Relaxed crystal structures

ZnPo (F-43m), relaxed in HSE06:
{"group": "F-43m", "cell": {"a": 6.357}, "sites": [["Zn", "4a", 0, 0, 0], ["Po", "4c", 0.25, 0.25, 0.25]]}
